Relaxed structures from a DFT study of interstitial H in amorphous InGaZnO4 of low density (4.75 g/cm³)

They can include metastable forms and reference structures, such as a clean host or a free molecule. Learned potentials proposed many of the starting structures, and made any amorphous part.

A periodic cell (Ga24HIn24O96Zn24, charge +1), relaxed in r2SCAN:
169
Lattice="13.9141 0 0 0 13.9141 0 0 0 13.9141" pbc="T T T"
O 12.026 2.239 0.037
O 6.167 8.968 0.103
O 3.603 5.703 0.229
Zn 4.837 1.425 0.343
O 11.068 8.764 0.258
Zn 2.233 10.072 0.258
O 6.867 1.539 0.472
In 7.292 7.226 0.521
O 6.686 12.276 0.57
O 4.11 13.586 0.602
In 11.071 10.891 0.665
In 13.248 8.445 0.802
O 0.303 5.579 0.881
O 8.955 10.663 1.026
O 1.547 8.245 1.073
Zn 9.324 4.864 1.249
O 13.11 10.489 1.168
O 11.283 4.415 1.411
Zn 2.123 6.083 1.354
O 4.903 3.146 1.536
Ga 5.245 12.591 1.637
O 8.953 6.682 1.714
Zn 5.31 9.001 1.79
H 1.976 8.407 1.933
O 11.081 0.521 2.008
Zn 10.394 7.91 2.002
Zn 6.723 2.619 2.08
Zn 12.754 5.523 2.144
O 2.107 10.851 2.129
In 11.594 2.509 2.341
O 6.221 7.306 2.409
O 12.293 7.461 2.388
O 8.016 4.147 2.497
O 5.014 10.907 2.678
O 10.796 11.701 2.691
O 3.757 8.475 2.821
Ga 9.14 10.817 2.842
In 0.185 11.219 2.831
Zn 4.138 4.033 3.032
O 2.861 5.584 3.078
Zn 7.538 6.028 3.17
O 9.735 9.165 3.323
O 13.46 13.099 3.296
Ga 11.576 13.218 3.296
O 5.67 13.371 3.291
O 13.355 2.471 3.398
Ga 3.324 10.197 3.355
O 7.042 2.012 3.899
O 10.144 2.643 3.92
In 4.68 6.94 3.94
O 12.548 5.247 4.032
O 7.929 11.439 4.047
Ga 6.127 11.734 4.03
Ga 8.421 3.261 4.085
O 5.64 5.082 4.169
Zn 12.638 7.167 4.399
O 3.935 2.788 4.538
Ga 1.826 5.805 4.641
O 0.751 7.305 4.561
O 13.84 10.191 4.593
In 13.645 0.825 4.747
In 5.343 1.178 4.737
O 8.452 6.715 4.687
Ga 13.255 3.777 4.79
O 11.649 0.088 4.957
O 2.774 9.853 5.044
O 1.078 4.255 5.209
In 9.532 8.344 5.179
Ga 1.151 8.961 5.228
O 3.379 6.12 5.618
O 5.463 11.002 5.576
O 1.453 1.095 5.716
In 10.715 1.78 5.743
O 8.235 4.137 5.658
O 11.48 7.941 5.696
Zn 2.23 2.793 5.774
O 4.313 13.668 5.782
In 4.712 4.29 5.933
O 5.723 7.48 5.852
O 12.593 2.564 6.006
Zn 8.385 11.422 6
Zn 13.835 11.392 6.227
In 7.364 6.059 6.262
O 8.187 9.468 6.348
O 1.566 12.188 6.508
Zn 2.56 13.809 6.728
O 5.74 2.055 6.77
In 5.992 9.336 6.762
O 9.821 12.319 6.834
Ga 5.334 12.518 6.761
O 7.115 12.797 6.805
O 9.082 1.47 6.89
Zn 4.012 7.139 7.095
O 1.1 9.089 7.066
In 7.556 2.924 7.156
Zn 12.014 8.895 7.207
In 2.714 10.622 7.248
O 3.327 3.449 7.261
O 12.462 10.781 7.264
O 6.119 4.818 7.437
O 4.037 9.031 7.633
O 8.599 6.784 7.842
In 8.649 13.644 7.972
Ga 4.371 2.205 8.099
O 4.214 11.88 8.053
Zn 8.545 8.734 8.267
O 3.45 0.68 8.441
In 10.921 11.487 8.381
O 10.33 9.336 8.53
O 8.629 3.713 8.713
O 6.774 9.428 8.717
O 4.115 6.576 8.905
Ga 0.655 9.107 8.868
O 12.881 8.447 8.963
Ga 8.661 5.516 9.152
O 1.558 10.718 9.21
O 7.756 0.778 9.579
O 5.192 2.964 9.607
In 5.323 5.12 9.593
Zn 3.619 8.266 9.573
O 9.758 12.764 9.579
In 4.249 13.214 9.736
O 6.173 12.206 9.768
O 1.688 8.142 10.045
Ga 11.521 9.135 9.996
Ga 5.93 10.403 9.998
Zn 8.175 2.548 10.09
O 7.176 5.767 10.237
O 11.626 10.903 10.398
O 4.131 9.922 10.514
O 9.784 5.281 10.605
Ga 2.408 10.774 10.829
Ga 7.113 13.43 10.772
O 5.496 0.399 11.222
Ga 5.501 2.257 11.299
Zn 11.314 6.071 11.268
O 11.088 7.937 11.284
O 3.05 12.464 11.257
In 10.07 11.921 11.44
O 4.683 5.159 11.63
O 7.235 3.033 11.674
O 6.365 9.988 11.732
Ga 1.439 8.134 11.872
In 8.145 5.311 12.027
O 1.589 6.139 12.019
O 8.046 12.578 12.092
O 3.522 8.017 12.299
O 1.554 9.98 12.287
O 9.332 10.141 12.281
Ga 3.401 6.179 12.372
O 12.39 5.05 12.473
Ga 4.79 9.382 12.529
Ga 9.987 8.487 12.657
O 4.471 2.553 12.751
O 8.662 7.254 12.82
O 13.704 7.755 12.808
Ga 0.059 5.899 13.014
Zn 3.797 12.534 12.982
O 9.233 0.876 13.201
O 11.197 12.424 13.171
Zn 8.238 2.493 13.293
O 9.513 4.056 13.313
In 7.543 10.707 13.324
Ga 11.384 3.871 13.501
O 4.001 10.683 13.607
In 5.081 4.327 13.661
O 6.92 5.274 13.746
Zn 7.737 13.741 13.834
In 11.081 0.427 13.851

A periodic cell (Ga24HIn24O96Zn24, charge +1), relaxed in HSE06:
169
Lattice="13.9141 0 0 0 13.9141 0 0 0 13.9141" pbc="T T T"
O 6.177 8.962 0.111
O 3.575 5.677 0.209
O 11.057 8.799 0.246
Zn 4.827 1.436 0.343
Zn 2.227 10.043 0.263
O 6.861 1.539 0.475
In 7.286 7.216 0.51
O 6.673 12.269 0.565
O 4.111 13.585 0.609
In 11.075 10.914 0.668
In 13.23 8.46 0.796
O 0.297 5.542 0.87
O 8.964 10.714 1.015
O 1.52 8.246 1.087
Zn 9.336 4.86 1.248
O 13.1 10.49 1.19
O 11.288 4.379 1.405
Zn 2.109 6.039 1.358
O 4.9 3.165 1.527
Ga 5.248 12.598 1.645
O 8.953 6.681 1.694
Zn 5.339 9.001 1.811
H 1.936 8.399 1.949
O 11.131 0.523 1.986
Zn 10.384 7.93 1.983
Zn 6.716 2.631 2.075
Zn 12.742 5.522 2.134
O 2.107 10.84 2.139
In 11.602 2.499 2.342
O 6.231 7.292 2.405
O 12.285 7.458 2.363
O 8.028 4.145 2.499
O 5.018 10.912 2.69
O 10.798 11.718 2.69
O 3.784 8.471 2.842
Ga 9.14 10.842 2.832
In 0.199 11.225 2.831
Zn 4.13 4.029 3.04
O 2.846 5.579 3.087
Zn 7.566 6.038 3.164
O 9.706 9.178 3.303
O 13.478 13.098 3.299
Ga 11.598 13.225 3.287
O 5.671 13.369 3.297
O 13.35 2.48 3.405
Ga 3.33 10.189 3.356
O 7.036 2.011 3.895
O 10.143 2.619 3.913
In 4.695 6.937 3.947
O 12.55 5.251 4.028
O 7.935 11.453 4.045
Ga 6.133 11.739 4.035
Ga 8.424 3.246 4.077
O 5.62 5.082 4.175
Zn 12.633 7.167 4.398
O 3.943 2.786 4.548
O 0.751 7.314 4.585
O 13.859 10.206 4.589
In 13.656 0.839 4.731
In 5.347 1.189 4.748
Ga 1.829 5.816 4.653
O 8.451 6.72 4.699
Ga 13.255 3.79 4.798
O 11.671 0.107 4.939
O 2.775 9.866 5.042
O 1.073 4.268 5.217
In 9.518 8.359 5.153
Ga 1.16 8.974 5.233
O 8.233 4.131 5.643
O 3.387 6.126 5.615
O 5.502 11.013 5.594
O 1.448 1.096 5.71
In 10.726 1.779 5.737
O 11.458 7.969 5.675
Zn 2.223 2.8 5.783
O 4.341 13.676 5.791
In 4.711 4.294 5.934
O 5.736 7.489 5.853
O 12.583 2.58 6.004
Zn 8.383 11.432 6.012
Zn 13.84 11.383 6.237
In 7.369 6.057 6.265
O 8.193 9.466 6.342
O 1.57 12.183 6.54
Zn 2.567 13.805 6.721
O 5.757 2.061 6.778
In 5.996 9.338 6.766
Ga 5.351 12.525 6.777
O 9.107 1.472 6.893
O 9.831 12.309 6.858
O 7.13 12.797 6.852
In 7.571 2.922 7.136
Zn 4.028 7.144 7.094
O 1.107 9.102 7.068
Zn 11.987 8.899 7.21
O 3.339 3.447 7.256
In 2.718 10.627 7.267
O 12.464 10.781 7.28
O 6.12 4.824 7.418
O 4.041 9.04 7.628
O 8.582 6.77 7.853
In 8.687 13.648 7.98
Ga 4.381 2.211 8.101
O 4.208 11.899 8.051
Zn 8.544 8.727 8.26
O 3.466 0.687 8.447
In 10.941 11.491 8.397
O 10.326 9.344 8.54
O 8.613 3.702 8.706
O 6.772 9.443 8.713
O 4.132 6.578 8.901
Ga 0.649 9.101 8.864
O 12.876 8.444 8.96
Ga 8.646 5.497 9.153
O 1.559 10.699 9.22
O 7.778 0.751 9.582
O 5.184 2.982 9.607
In 5.318 5.124 9.6
Zn 3.6 8.261 9.565
O 9.816 12.788 9.588
In 4.231 13.215 9.743
O 6.137 12.194 9.8
O 1.671 8.13 10.042
Ga 11.519 9.13 9.996
Ga 5.921 10.391 10.009
Zn 8.192 2.523 10.084
O 7.171 5.743 10.246
O 11.62 10.89 10.41
O 4.125 9.908 10.521
O 9.774 5.276 10.599
Ga 2.405 10.767 10.838
Ga 7.096 13.424 10.768
O 5.491 0.414 11.193
Zn 11.316 6.065 11.24
Ga 5.503 2.264 11.29
O 11.083 7.934 11.283
O 3.042 12.457 11.259
In 10.071 11.92 11.439
O 4.657 5.158 11.621
O 7.244 3.014 11.66
O 6.352 9.978 11.743
Ga 1.423 8.126 11.867
In 8.153 5.318 12.027
O 1.568 6.136 12.008
O 8.045 12.586 12.084
O 3.513 8.007 12.307
O 1.544 9.966 12.283
O 9.311 10.144 12.266
Ga 3.376 6.171 12.362
O 12.382 5.046 12.465
Ga 4.782 9.369 12.536
Ga 9.978 8.499 12.647
O 4.48 2.56 12.743
O 8.666 7.254 12.823
O 13.702 7.744 12.829
Ga 0.05 5.887 13.014
Zn 3.768 12.521 12.999
O 9.244 0.87 13.242
O 11.201 12.428 13.165
Zn 8.236 2.478 13.279
O 9.513 4.054 13.31
In 7.54 10.715 13.316
Ga 11.384 3.857 13.487
In 5.066 4.332 13.648
O 3.984 10.666 13.602
O 6.897 5.285 13.715
In 11.102 0.429 13.833
O 12.039 2.23 13.911
Zn 7.738 13.738 13.85

A periodic cell (Ga24HIn24O96Zn24, charge -1), relaxed in r2SCAN:
169
Lattice="13.9141 0 0 0 13.9141 0 0 0 13.9141" pbc="T T T"
In 11.057 0.381 -0.001
O 11.978 2.204 0.086
O 10.942 8.74 0.194
O 6.256 9.051 0.155
O 3.607 5.886 0.281
Zn 2.217 9.881 0.254
Zn 4.779 1.436 0.373
O 6.787 1.554 0.541
O 6.599 12.315 0.549
In 7.244 7.197 0.562
In 13.246 8.194 0.6
In 11.108 10.843 0.632
O 4.033 13.587 0.596
O 0.217 5.872 0.906
O 1.411 8.3 0.886
O 8.991 10.914 0.991
O 13.077 10.337 1.086
Zn 9.341 4.838 1.335
Zn 2.147 6.592 1.417
O 4.831 3.197 1.549
O 11.269 4.366 1.457
Ga 5.171 12.614 1.647
O 8.926 6.65 1.731
Zn 10.351 7.92 1.946
Zn 5.4 9.072 1.855
O 11.126 0.457 2.07
Zn 6.65 2.7 2.113
Zn 12.717 5.537 2.145
O 2.115 10.94 2.083
In 11.585 2.467 2.364
O 12.206 7.474 2.358
O 6.268 7.35 2.464
O 7.998 4.155 2.557
O 5.002 10.94 2.68
In 0.151 11.091 2.721
O 3.83 8.478 2.798
Ga 9.141 10.898 2.815
O 10.875 11.618 2.754
Zn 4.072 4.112 3.035
O 2.848 5.684 3.068
Zn 7.552 6.048 3.237
O 9.54 9.166 3.214
Ga 3.252 10.16 3.274
Ga 11.634 13.147 3.348
O 5.625 13.415 3.284
O 13.364 2.447 3.404
O 13.506 12.996 3.352
O 7.026 2.021 3.907
O 10.126 2.607 3.943
O 12.523 5.24 4.041
In 4.69 6.977 3.975
O 7.929 11.53 4.025
Ga 6.111 11.783 4.018
Ga 8.409 3.248 4.13
O 5.619 5.103 4.167
Zn 12.606 7.194 4.333
O 13.819 10.161 4.548
O 3.936 2.842 4.552
Ga 1.831 5.828 4.637
O 0.708 7.284 4.581
In 13.687 0.801 4.737
In 5.335 1.227 4.765
Ga 13.265 3.779 4.782
O 8.499 6.701 4.753
O 11.697 0.073 4.989
O 2.749 9.841 4.987
In 9.514 8.408 5.106
O 1.093 4.258 5.188
Ga 1.141 8.949 5.189
O 11.464 8.029 5.624
O 5.495 11.052 5.578
O 1.47 1.109 5.74
O 8.227 4.146 5.693
O 3.372 6.152 5.657
In 10.739 1.762 5.761
Zn 2.252 2.811 5.782
O 4.317 13.717 5.802
O 5.773 7.463 5.878
O 12.606 2.573 6.009
In 4.73 4.347 5.961
Zn 8.365 11.472 5.994
Zn 13.848 11.422 6.104
O 8.187 9.507 6.315
In 7.423 6.089 6.362
O 1.573 12.19 6.505
In 6.005 9.354 6.743
O 5.772 2.079 6.81
O 9.801 12.382 6.821
Ga 5.331 12.549 6.772
O 7.11 12.845 6.817
Zn 2.569 13.805 6.76
O 9.099 1.518 6.921
O 1.103 9.058 7.028
Zn 3.976 7.206 7.144
Zn 12.001 8.983 7.143
In 7.576 2.981 7.243
O 12.47 10.867 7.182
O 3.347 3.466 7.272
In 2.703 10.606 7.251
O 6.144 4.829 7.483
O 4.076 9.082 7.535
O 8.637 6.801 7.957
O 4.155 11.951 8.025
In 8.637 13.691 7.991
Ga 4.388 2.223 8.122
Zn 8.568 8.775 8.258
In 10.96 11.573 8.341
O 10.336 9.448 8.437
O 3.434 0.716 8.477
O 6.808 9.489 8.703
O 8.704 3.754 8.793
Ga 0.661 9.053 8.821
O 4.155 6.612 8.933
O 12.844 8.493 8.913
O 1.525 10.67 9.188
Ga 8.788 5.559 9.305
O 7.725 0.82 9.588
O 5.201 2.983 9.634
O 9.843 12.881 9.561
In 5.331 5.148 9.676
O 6.146 12.251 9.731
In 4.182 13.197 9.763
Zn 3.628 8.127 9.925
Ga 11.48 9.184 9.943
O 1.598 8.025 10.021
Ga 5.892 10.437 9.963
Zn 8.144 2.592 10.137
O 7.218 5.704 10.316
O 4.107 9.995 10.34
O 11.617 10.947 10.363
O 9.912 5.384 10.77
Ga 2.402 10.69 10.806
Ga 7.052 13.472 10.772
O 10.743 7.984 11.067
O 5.428 0.407 11.227
Ga 5.45 2.264 11.335
O 2.978 12.416 11.275
In 10.072 11.981 11.412
Zn 11.547 6.32 11.517
O 4.491 5.096 11.635
O 7.194 2.975 11.725
O 6.34 10.15 11.731
Ga 0.919 8.072 11.757
O 4.06 7.938 11.964
In 8.215 5.34 12.111
O 8.052 12.678 12.077
O 1.535 6.345 12.227
O 1.575 9.793 12.201
O 9.289 10.222 12.243
Ga 3.369 6.317 12.416
O 13.161 7.798 12.428
O 12.403 4.989 12.57
Ga 9.876 8.536 12.587
Ga 4.921 9.389 12.622
O 4.417 2.555 12.784
O 8.55 7.321 12.843
H 0.941 3.707 12.983
Zn 3.706 12.469 13.015
Ga 0.366 5.132 13.129
O 11.221 12.422 13.149
In 7.561 10.809 13.317
O 9.196 0.905 13.38
Zn 8.162 2.505 13.37
O 9.466 4.031 13.394
Ga 11.347 3.843 13.519
O 3.945 10.617 13.611
In 4.959 4.381 13.662
O 6.848 5.269 13.742
Zn 7.691 13.77 13.904

A periodic cell (Ga24HIn24O96Zn24, charge -1), relaxed in HSE06:
169
Lattice="13.9141 0 0 0 13.9141 0 0 0 13.9141" pbc="T T T"
Zn 7.697 13.769 0.005
O 11.984 2.198 0.052
O 10.927 8.787 0.206
O 6.28 9.041 0.161
O 3.58 5.859 0.272
Zn 2.222 9.867 0.277
Zn 4.773 1.443 0.37
O 6.789 1.56 0.536
In 7.257 7.187 0.546
In 13.259 8.249 0.629
In 11.117 10.869 0.647
O 6.604 12.308 0.55
O 4.043 13.583 0.602
O 0.234 5.802 0.892
O 1.41 8.294 0.941
O 8.999 10.94 0.985
O 13.074 10.37 1.134
Zn 9.349 4.838 1.32
O 11.272 4.341 1.445
Zn 2.113 6.546 1.41
O 4.823 3.206 1.543
O 8.938 6.653 1.713
Ga 5.184 12.618 1.651
Zn 10.355 7.943 1.94
Zn 5.442 9.073 1.877
O 11.162 0.466 2.044
Zn 6.641 2.706 2.107
Zn 12.716 5.539 2.125
O 2.126 10.94 2.103
O 12.215 7.473 2.34
In 11.595 2.464 2.358
O 6.279 7.325 2.444
O 8.006 4.152 2.546
O 5.02 10.95 2.69
In 0.179 11.119 2.744
O 3.88 8.493 2.836
Ga 9.144 10.915 2.808
O 10.865 11.649 2.752
Zn 4.056 4.109 3.04
O 2.837 5.687 3.084
Zn 7.585 6.059 3.218
O 9.54 9.184 3.214
Ga 3.273 10.165 3.285
O 13.515 13.018 3.345
Ga 11.646 13.165 3.336
O 5.63 13.421 3.286
O 13.355 2.459 3.412
O 7.011 2.028 3.906
O 10.124 2.589 3.928
O 12.528 5.247 4.027
In 4.703 6.971 3.976
O 7.94 11.546 4.023
Ga 6.125 11.799 4.021
Ga 8.411 3.237 4.11
O 5.594 5.101 4.176
Zn 12.606 7.195 4.334
O 3.929 2.84 4.562
O 0.708 7.3 4.615
O 13.834 10.185 4.557
In 13.693 0.815 4.72
Ga 1.83 5.845 4.652
In 5.327 1.239 4.771
Ga 13.261 3.797 4.787
O 8.494 6.708 4.755
O 11.711 0.102 4.97
O 2.743 9.87 4.985
In 9.502 8.412 5.094
O 1.085 4.275 5.196
Ga 1.15 8.969 5.201
O 11.442 8.036 5.614
O 5.541 11.071 5.59
O 1.457 1.107 5.739
O 8.23 4.139 5.668
O 3.373 6.162 5.664
In 10.745 1.775 5.751
Zn 2.232 2.816 5.791
O 4.337 13.72 5.804
O 5.782 7.477 5.865
O 12.588 2.605 6.011
In 4.7 4.361 5.959
Zn 8.366 11.483 6.003
Zn 13.851 11.405 6.145
In 7.402 6.08 6.335
O 8.196 9.507 6.31
O 1.571 12.185 6.546
In 6.015 9.359 6.735
O 5.773 2.064 6.819
Ga 5.351 12.56 6.784
Zn 2.573 13.801 6.757
O 9.12 1.514 6.916
O 9.818 12.358 6.851
O 7.129 12.85 6.863
O 1.117 9.075 7.04
Zn 3.976 7.23 7.147
In 7.572 2.966 7.193
Zn 11.978 8.962 7.156
O 12.466 10.844 7.213
O 3.346 3.462 7.271
In 2.711 10.619 7.281
O 6.129 4.828 7.446
O 4.089 9.107 7.498
O 8.593 6.786 7.941
O 4.159 11.976 8.025
In 8.685 13.688 7.996
Ga 4.388 2.226 8.123
Zn 8.558 8.764 8.253
In 10.967 11.544 8.368
O 3.443 0.721 8.487
O 10.332 9.421 8.463
O 6.803 9.498 8.696
O 8.65 3.735 8.759
Ga 0.658 9.056 8.827
O 4.145 6.62 8.933
O 12.848 8.475 8.916
O 1.524 10.667 9.204
Ga 8.707 5.529 9.265
O 7.767 0.783 9.594
O 5.184 2.998 9.633
O 9.886 12.87 9.576
In 5.289 5.146 9.676
O 6.124 12.237 9.764
In 4.184 13.206 9.768
O 1.583 8.045 10.045
Zn 3.608 8.111 9.961
Ga 11.486 9.147 9.956
Ga 5.885 10.421 9.971
Zn 8.162 2.558 10.119
O 7.171 5.696 10.307
O 4.102 9.981 10.33
O 11.611 10.907 10.381
O 9.834 5.326 10.719
Ga 2.412 10.694 10.812
Ga 7.056 13.455 10.77
O 10.775 7.945 11.095
O 5.448 0.424 11.199
Ga 5.461 2.273 11.324
O 2.994 12.417 11.277
Zn 11.431 6.2 11.432
In 10.081 11.956 11.417
O 4.463 5.097 11.631
O 7.211 2.977 11.702
O 6.334 10.14 11.74
Ga 0.918 8.105 11.787
O 4.063 7.933 11.99
In 8.173 5.328 12.092
O 8.061 12.671 12.075
O 1.523 6.362 12.223
O 1.604 9.812 12.22
O 9.273 10.2 12.223
Ga 3.35 6.314 12.418
O 12.372 4.991 12.544
O 13.191 7.885 12.499
Ga 9.89 8.53 12.596
Ga 4.934 9.376 12.646
O 4.435 2.562 12.774
O 8.579 7.288 12.841
H 0.909 3.708 12.862
Zn 3.692 12.446 13.034
Ga 0.348 5.137 13.09
O 11.221 12.425 13.148
Zn 8.169 2.492 13.348
In 7.57 10.814 13.308
O 9.208 0.898 13.402
O 9.463 4.038 13.378
Ga 11.342 3.832 13.508
O 3.956 10.6 13.629
In 4.939 4.383 13.656
O 6.819 5.281 13.714
In 11.072 0.385 13.893

A periodic cell (Ga24HIn24O96Zn24, charge +1), relaxed in r2SCAN:
169
Lattice="13.9141 0 0 0 13.9141 0 0 0 13.9141" pbc="T T T"
O 12.021 2.241 0.061
O 11.062 8.791 0.245
O 6.347 9.086 0.162
O 3.454 5.661 0.278
Zn 4.784 1.427 0.355
O 6.815 1.541 0.493
In 7.309 7.221 0.527
O 6.637 12.333 0.481
In 11.105 10.92 0.623
O 4.037 13.559 0.659
In 13.293 8.436 0.769
O 0.278 5.662 0.91
O 9.017 10.929 1.029
O 1.445 8.292 1.06
O 13.123 10.509 1.116
Zn 9.337 4.866 1.283
O 11.279 4.416 1.416
Zn 2.101 6.462 1.429
O 4.857 3.155 1.539
Ga 5.298 12.656 1.649
O 8.961 6.681 1.723
Zn 5.412 9.061 1.81
O 11.038 0.523 2.021
Zn 10.401 7.921 1.973
Zn 6.676 2.652 2.091
Zn 12.735 5.551 2.148
H 2.507 12.028 2.064
In 11.585 2.513 2.347
O 6.222 7.293 2.38
O 12.276 7.498 2.384
O 8.005 4.147 2.498
O 2.171 11.235 2.501
O 5.071 10.973 2.689
O 3.864 8.554 2.82
Ga 9.209 10.9 2.849
In 0.031 11.206 2.839
O 10.931 11.657 2.758
Zn 4.075 4.074 3.01
O 2.867 5.671 3.076
Zn 7.511 6.014 3.175
O 9.638 9.18 3.245
O 13.469 13.138 3.291
Ga 11.582 13.255 3.314
O 5.716 13.428 3.295
O 13.343 2.474 3.405
Ga 3.448 10.213 3.452
O 7.025 2.038 3.907
O 10.138 2.652 3.925
In 4.672 6.947 3.918
O 12.509 5.255 4.033
Ga 6.188 11.799 4.046
Ga 8.414 3.268 4.09
O 7.988 11.518 4.054
O 5.635 5.093 4.16
Zn 12.613 7.179 4.381
O 3.918 2.819 4.531
Ga 1.826 5.81 4.636
O 0.717 7.279 4.583
O 13.849 10.176 4.58
O 8.437 6.712 4.682
In 13.647 0.847 4.766
In 5.332 1.218 4.755
Ga 13.245 3.795 4.784
O 11.653 0.113 4.978
In 9.499 8.364 5.109
O 2.803 9.789 5.074
O 1.076 4.255 5.185
Ga 1.159 8.935 5.183
O 5.463 11.022 5.548
O 3.375 6.118 5.622
O 1.457 1.101 5.734
O 8.241 4.145 5.665
O 11.444 7.989 5.651
In 10.715 1.81 5.756
Zn 2.223 2.805 5.781
O 5.727 7.489 5.839
O 4.32 13.673 5.775
In 4.702 4.308 5.931
O 12.595 2.589 6.015
Zn 8.41 11.428 6.017
Zn 13.876 11.373 6.227
In 7.365 6.062 6.271
O 8.181 9.479 6.315
O 1.599 12.185 6.486
In 5.996 9.348 6.74
Zn 2.571 13.813 6.734
O 5.737 2.045 6.792
O 9.835 12.349 6.83
Ga 5.339 12.53 6.766
O 7.123 12.787 6.817
O 9.075 1.491 6.89
O 1.068 9.129 7.006
Zn 4.04 7.135 7.077
In 7.543 2.943 7.165
Zn 11.973 8.922 7.174
In 2.734 10.612 7.226
O 3.326 3.447 7.265
O 12.484 10.794 7.252
O 6.112 4.819 7.436
O 4.048 9.025 7.625
O 8.585 6.781 7.864
In 8.66 13.667 7.973
Ga 4.364 2.209 8.114
O 4.223 11.874 8.052
Zn 8.551 8.733 8.235
In 10.958 11.533 8.364
O 3.455 0.671 8.455
O 10.319 9.385 8.483
O 8.611 3.716 8.732
O 6.787 9.437 8.69
Ga 0.632 9.106 8.784
O 4.103 6.558 8.881
O 12.856 8.458 8.94
Ga 8.636 5.517 9.181
O 1.609 10.659 9.179
Zn 3.593 8.24 9.53
O 7.74 0.778 9.576
O 5.162 2.972 9.634
In 5.279 5.122 9.645
O 9.837 12.839 9.564
O 6.16 12.2 9.777
In 4.234 13.197 9.756
O 1.624 8.01 9.891
Ga 11.483 9.146 9.958
Ga 5.939 10.389 9.98
Zn 8.159 2.546 10.105
O 7.143 5.761 10.26
O 11.64 10.905 10.375
O 4.175 9.824 10.518
O 9.759 5.274 10.634
Ga 2.46 10.679 10.802
Ga 7.099 13.432 10.771
O 5.482 0.393 11.23
O 10.975 7.928 11.193
Ga 5.484 2.248 11.319
Zn 11.3 6.075 11.296
O 3.075 12.367 11.277
In 10.116 11.966 11.415
Ga 1.027 8.052 11.622
O 7.212 3.024 11.685
O 4.576 5.231 11.657
O 6.456 10.047 11.715
In 8.123 5.314 12.048
O 1.542 6.251 12.047
O 1.513 9.777 12.11
O 8.097 12.619 12.067
O 9.408 10.189 12.311
O 12.374 4.995 12.455
Ga 3.353 6.296 12.468
O 3.741 8.075 12.65
Ga 9.991 8.496 12.643
Ga 4.982 9.407 12.595
O 13.423 7.675 12.67
O 4.441 2.557 12.757
O 8.661 7.266 12.822
Zn 3.751 12.452 13.042
Ga 0.013 5.879 13.055
O 11.253 12.466 13.137
O 9.222 0.93 13.235
Zn 8.185 2.524 13.333
O 9.483 4.064 13.34
In 7.633 10.782 13.324
Ga 11.355 3.859 13.507
O 3.971 10.615 13.631
In 4.981 4.362 13.666
O 6.851 5.293 13.732
Zn 2.487 9.364 13.843
Zn 7.742 13.782 13.826
In 11.068 0.44 13.86
